Relaxed surfaces of ReI3 (C2/m)

Miller indices refer to the conventional cell with roughly a = 15.4 Å, b = 11.4 Å, c = 10.3 Å, beta = 99.1°. A slab's termination, or an adsorbate's site, needn't be the most stable one. Unless it was free, the lattice is the bulk crystal's, which may come from another functional.

A (11-1) slab with CO added as an adsorbate (1 C, 36 I, 1 O and 12 Re atoms), relaxed in r2SCAN+rVV10 with the first 24 atoms held:
50
Lattice="9.6422 0 0 1.3329 12.9161 0 0 0 29.3001" pbc="T T F"
I 1.314 9.91 6.05
I 6.134 5.855 7.482
I 5.347 2.114 7.789
I 8.814 0.078 8.011
I 2.603 4.572 8.154
I 4.094 12.07 8.341
I 3.826 8.251 8.505
Re 10.064 10.255 8.466
I 9.692 7.535 8.662
I 7.674 10.593 9.424
I 8.242 3.878 9.679
Re 4.649 5.649 9.67
Re 2.015 11.49 9.776
Re 4.311 3.251 9.873
Re 1.788 9.091 10.111
I 6.524 7.001 11.142
Re 6.086 4.296 11.162
I 2.26 2.687 11.363
I 2.71 6.562 11.398
I 5.797 1.565 11.452
I 3.671 10.365 11.654
I 10.462 12.749 11.703
I 9.789 8.915 12.218
I 8.357 4.102 13.186
I 4.884 4.554 13.616
I 4.74 12.681 14.548
I 4.111 8.79 15.071
I 1.278 11.176 15.149
I 0.884 2.096 15.392
I 1.335 5.957 15.436
I 7.443 7.086 15.367
I 6.716 1.649 15.65
Re 7.158 4.354 15.64
Re 3.156 12.457 16.684
Re 8.933 5.393 16.932
Re 2.961 10.07 17.013
I 6.904 10.946 16.972
Re 8.595 2.994 17.123
I 5.001 4.766 17.129
I 3.566 1.109 18.122
I 9.423 0.387 18.265
I 10.541 9.458 18.448
Re 4.611 11.309 18.353
I 1.003 4.062 18.643
I 4.517 8.588 18.764
I 7.914 6.523 19.031
I 7.115 2.773 19.319
C 6.14 11.389 19.799
O 6.966 11.426 20.574
I 3.307 11.659 20.691

A (11-1) slab with CO added as an adsorbate (1 C, 36 I, 1 O and 12 Re atoms), relaxed in r2SCAN+rVV10 with the first 24 atoms held:
50
Lattice="9.6422 0 0 1.3329 12.9161 0 0 0 29.3001" pbc="T T F"
I 1.314 9.91 6.05
I 6.134 5.855 7.482
I 5.347 2.114 7.789
I 8.814 0.078 8.011
I 2.603 4.572 8.154
I 4.094 12.07 8.341
I 3.826 8.251 8.505
Re 10.064 10.255 8.466
I 9.692 7.535 8.662
I 7.674 10.593 9.424
I 8.242 3.878 9.679
Re 4.649 5.649 9.67
Re 2.015 11.49 9.776
Re 4.311 3.251 9.873
Re 1.788 9.091 10.111
I 6.524 7.001 11.142
Re 6.086 4.296 11.162
I 2.26 2.687 11.363
I 2.71 6.562 11.398
I 5.797 1.565 11.452
I 3.671 10.365 11.654
I 10.462 12.749 11.703
I 9.789 8.915 12.218
I 8.357 4.102 13.186
I 4.88 4.551 13.612
I 4.774 12.651 14.59
I 4.086 8.821 15.101
I 1.242 11.217 15.142
I 7.427 7.087 15.348
I 0.885 2.098 15.409
I 1.324 5.976 15.45
Re 7.144 4.356 15.637
I 6.71 1.649 15.656
Re 3.127 12.479 16.691
Re 8.912 5.404 16.932
Re 2.884 10.081 17.023
Re 8.58 3.005 17.131
I 4.984 4.767 17.115
I 6.863 10.948 17.373
I 3.541 1.104 18.153
I 9.404 0.411 18.295
Re 4.478 11.304 18.342
I 10.44 9.516 18.455
I 0.976 4.086 18.657
I 4.377 8.565 18.795
I 7.864 6.539 19.012
I 7.088 2.794 19.318
I 3.553 11.648 20.744
O 7.486 12.079 21.002
C 8.6 12.038 21.171

A (11-1) slab (36 I and 12 Re atoms), relaxed in r2SCAN+rVV10 with the first 24 atoms held:
48
Lattice="9.6422 0 0 1.3329 12.9161 0 0 0 29.3001" pbc="T T F"
I 1.314 9.91 6.05
I 6.134 5.855 7.482
I 5.347 2.114 7.789
I 8.814 0.078 8.011
I 2.603 4.572 8.154
I 4.094 12.07 8.341
I 3.826 8.251 8.505
Re 10.064 10.255 8.466
I 9.692 7.535 8.662
I 7.674 10.593 9.424
I 8.242 3.878 9.679
Re 4.649 5.649 9.67
Re 2.015 11.49 9.776
Re 4.311 3.251 9.873
Re 1.788 9.091 10.111
I 6.524 7.001 11.142
Re 6.086 4.296 11.162
I 2.26 2.687 11.363
I 2.71 6.562 11.398
I 5.797 1.565 11.452
I 3.671 10.365 11.654
I 10.462 12.749 11.703
I 9.789 8.915 12.218
I 8.357 4.102 13.186
I 4.883 4.551 13.615
I 4.795 12.637 14.588
I 4.111 8.802 15.085
I 1.266 11.191 15.129
I 0.891 2.076 15.399
I 1.335 5.952 15.439
I 7.443 7.08 15.361
Re 7.155 4.348 15.64
I 6.714 1.641 15.652
Re 3.143 12.457 16.685
Re 8.929 5.387 16.933
Re 2.911 10.059 17.011
Re 8.592 2.988 17.126
I 4.999 4.756 17.126
I 6.896 10.953 17.397
I 3.545 1.092 18.149
I 9.409 0.38 18.285
Re 4.499 11.288 18.336
I 10.467 9.479 18.437
I 0.999 4.059 18.643
I 4.41 8.547 18.778
I 7.896 6.517 19.023
I 7.11 2.775 19.316
I 3.591 11.623 20.748

A (11-1) slab (36 I and 12 Re atoms), relaxed in HSE06+D4 with the first 24 atoms held:
48
Lattice="9.6422 0 0 1.3329 12.9161 0 0 0 29.3001" pbc="T T F"
I 1.314 9.91 6.05
I 6.134 5.855 7.482
I 5.347 2.114 7.789
I 8.814 0.078 8.011
I 2.603 4.572 8.154
I 4.094 12.07 8.341
I 3.826 8.251 8.505
Re 10.064 10.255 8.466
I 9.692 7.535 8.662
I 7.674 10.593 9.424
I 8.242 3.878 9.679
Re 4.649 5.649 9.67
Re 2.015 11.49 9.776
Re 4.311 3.251 9.873
Re 1.788 9.091 10.111
I 6.524 7.001 11.142
Re 6.086 4.296 11.162
I 2.26 2.687 11.363
I 2.71 6.562 11.398
I 5.797 1.565 11.452
I 3.671 10.365 11.654
I 10.462 12.749 11.703
I 9.789 8.915 12.218
I 8.357 4.102 13.186
I 4.931 4.578 13.629
I 4.735 12.71 14.482
I 4.097 8.809 14.995
I 1.249 11.205 15.056
I 0.86 2.053 15.35
I 7.43 7.089 15.333
I 1.33 5.93 15.404
I 6.716 1.688 15.607
Re 7.161 4.37 15.616
Re 3.11 12.469 16.592
Re 8.936 5.401 16.909
Re 2.908 10.069 16.91
Re 8.588 3.002 17.077
I 4.987 4.75 17.078
I 6.873 11.002 17.233
I 3.508 1.107 18.02
I 9.375 0.41 18.185
Re 4.496 11.309 18.209
I 10.477 9.485 18.339
I 0.987 4.016 18.611
I 4.44 8.569 18.672
I 7.889 6.495 18.995
I 7.087 2.735 19.242
I 3.597 11.655 20.615

A (11-1) slab with CO added as an adsorbate (1 C, 36 I, 1 O and 12 Re atoms), relaxed in HSE06+D4 with the first 24 atoms held:
50
Lattice="9.6422 0 0 1.3329 12.9161 0 0 0 29.3001" pbc="T T F"
I 1.314 9.91 6.05
I 6.134 5.855 7.482
I 5.347 2.114 7.789
I 8.814 0.078 8.011
I 2.603 4.572 8.154
I 4.094 12.07 8.341
I 3.826 8.251 8.505
Re 10.064 10.255 8.466
I 9.692 7.535 8.662
I 7.674 10.593 9.424
I 8.242 3.878 9.679
Re 4.649 5.649 9.67
Re 2.015 11.49 9.776
Re 4.311 3.251 9.873
Re 1.788 9.091 10.111
I 6.524 7.001 11.142
Re 6.086 4.296 11.162
I 2.26 2.687 11.363
I 2.71 6.562 11.398
I 5.797 1.565 11.452
I 3.671 10.365 11.654
I 10.462 12.749 11.703
I 9.789 8.915 12.218
I 8.357 4.102 13.186
I 4.932 4.578 13.631
I 4.71 12.733 14.448
I 4.119 8.784 14.977
I 1.275 11.176 15.059
I 0.86 2.055 15.333
I 1.335 5.937 15.41
I 7.435 7.083 15.357
I 6.721 1.681 15.602
Re 7.166 4.365 15.62
Re 3.139 12.453 16.578
I 6.897 10.994 16.839
Re 8.946 5.39 16.913
Re 2.968 10.063 16.901
Re 8.597 2.99 17.071
I 4.995 4.745 17.092
I 3.54 1.105 17.983
I 9.416 0.403 18.165
Re 4.608 11.325 18.215
I 10.569 9.463 18.353
I 1.003 4.001 18.602
I 4.57 8.621 18.662
I 7.926 6.484 19.016
I 7.105 2.708 19.246
C 6.158 11.469 19.649
O 6.987 11.549 20.407
I 3.341 11.691 20.562
